Relaxed crystal structures

BaSr2SiO5 (I4/mcm), relaxed in HSE06:
{"group": "I4/mcm", "cell": {"a": 7, "c": 10.931}, "sites": [["Ba", "4a", 0, 0, 0.25], ["Sr", "8h", 0.1849, 0.6849, 0], ["Si", "4b", 0, 0.5, 0.25], ["O", "4c", 0, 0, 0], ["O", "16l", 0.1292, 0.6292, 0.3432]]}

Sr5CaSi2O10 (P4cc), relaxed in HSE06:
{"group": "P4cc", "cell": {"a": 7.123, "c": 10.603}, "sites": [["Sr", "8d", 0.2078, 0.7104, 0.25], ["Sr", "2b", 0.5, 0.5, 0.0193], ["Ca", "2a", 0, 0, -0.0176], ["Si", "4c", 0, 0.5, 0.0024], ["O", "8d", 0.1729, 0.4408, 0.0951], ["O", "8d", -0.0571, 0.3223, -0.0882], ["O", "2a", 0, 0, 0.1952], ["O", "2b", 0.5, 0.5, 0.2928]]}

Sr5CaSi2O10 (P4/mcc), relaxed in HSE06:
{"group": "P4/mcc", "cell": {"a": 6.841, "c": 10.743}, "sites": [["Ca", "2a", 0, 0, 0.25], ["Sr", "2c", 0.5, 0.5, 0.25], ["Sr", "8m", 0.1813, 0.683, 0], ["Si", "4f", 0, 0.5, 0.25], ["O", "2b", 0, 0, 0], ["O", "2d", 0.5, 0.5, 0], ["O", "16n", 0.1321, 0.6354, 0.3418]]}

Sr5CaSi2O10 (C2/c), relaxed in HSE06:
{"group": "C2/c", "cell": {"a": 9.902, "b": 9.913, "c": 10.623, "beta": 90.02}, "sites": [["Ca", "4e", 0, 0.9592, 0.25], ["Sr", "4e", 0, 0.5585, 0.25], ["Sr", "8f", 0.1977, 0.7471, 0.7437], ["Sr", "8f", 0.7607, 0.0055, 0.9861], ["Si", "8f", -0.0005, 0.7479, 0.0002], ["O", "8f", 0.7596, 0.0005, 0.2152], ["O", "8f", 0.113, 0.7889, 0.1055], ["O", "8f", 0.8688, 0.7, 0.0808], ["O", "8f", 0.05, 0.6273, 0.9067], ["O", "8f", 0.9674, 0.8761, 0.9075]]}

Sr5CaSi2O10 (P21), relaxed in HSE06:
{"group": "P2_1", "cell": {"a": 6.961, "b": 6.955, "c": 10.645, "beta": 89.83}, "sites": [["Ca", "2a", 0.9571, 0.2104, -0.0012], ["Sr", "2a", 0.5607, 0.8138, 0.0006], ["Sr", "2a", 0.9383, 0.8116, 0.5006], ["Sr", "2a", 0.553, 0.1971, 0.5001], ["Sr", "2a", 0.7485, 0.488, 0.7404], ["Sr", "2a", 0.7648, 0.4915, 0.236], ["Si", "2a", 0.742, -0.0003, 0.7536], ["Si", "2a", 0.7614, 0, 0.2457], ["O", "2a", 0.763, 0.5016, 0.9681], ["O", "2a", 0.7492, 0.499, 0.4673], ["O", "2a", 0.8948, 0.9284, 0.8607], ["O", "2a", 0.568, 0.1019, 0.831], ["O", "2a", 0.8411, 0.1469, 0.6526], ["O", "2a", 0.6606, 0.8223, 0.669], ["O", "2a", 0.6772, 0.15, 0.141], ["O", "2a", 0.8526, 0.8232, 0.165], ["O", "2a", 0.923, 0.1039, 0.3332], ["O", "2a", 0.5978, 0.9237, 0.3442]]}

Ba2Sr3CaSi2O10 (Pmc21), relaxed in HSE06:
{"group": "Pmc2_1", "cell": {"a": 10.896, "b": 6.938, "c": 6.94}, "sites": [["Ba", "4c", 0.2519, 0.2484, 0], ["Sr", "2a", 0, 0.066, 0.3157], ["Sr", "2a", 0, 0.4347, 0.6844], ["Sr", "2b", 0.5, 0.4341, 0.3201], ["Ca", "2b", 0.5, 0.0549, 0.7057], ["Si", "4c", 0.253, 0.2471, 0.4998], ["O", "2a", 0, 0.2509, 0.9994], ["O", "2b", 0.5, 0.2355, 0.0025], ["O", "4c", 0.1581, 0.118, 0.6284], ["O", "4c", 0.1602, 0.3795, 0.3701], ["O", "4c", 0.3458, 0.1172, 0.3677], ["O", "4c", 0.3473, 0.3749, 0.6308]]}

Ba2Sr3CaSi2O10 (Cmcm), relaxed in HSE06:
{"group": "Cmcm", "cell": {"a": 9.831, "b": 9.801, "c": 10.892}, "sites": [["Ca", "4c", 0, 0.9486, 0.25], ["Sr", "4c", 0, 0.5696, 0.25], ["Sr", "8g", 0.8141, 0.2532, 0.25], ["Ba", "8e", 0.7517, 0, 0], ["Si", "8f", 0, 0.7522, -0.0007], ["O", "8g", 0.7575, 0.0013, 0.25], ["O", "16h", 0.1295, 0.7521, 0.0929], ["O", "8f", 0, 0.6212, 0.9059], ["O", "8f", 0, 0.8822, 0.9048]]}

Ba2Sr3CaSi2O10 (Cmmm), relaxed in HSE06:
{"group": "Cmmm", "cell": {"a": 9.849, "b": 9.782, "c": 10.886}, "sites": [["Ca", "4i", 0, 0.1923, 0], ["Sr", "4g", 0.313, 0, 0], ["Sr", "4h", 0.1842, 0, 0.5], ["Sr", "4j", 0, 0.3155, 0.5], ["Ba", "8m", 0.25, 0.25, 0.2479], ["Si", "4k", 0, 0, 0.2475], ["Si", "4l", 0, 0.5, 0.246], ["O", "4e", 0.25, 0.25, 0], ["O", "4f", 0.25, 0.25, 0.5], ["O", "8o", 0.1289, 0, 0.1537], ["O", "8n", 0, 0.1302, 0.3418], ["O", "8n", 0, 0.3687, 0.1523], ["O", "8o", 0.3703, 0, 0.3396]]}
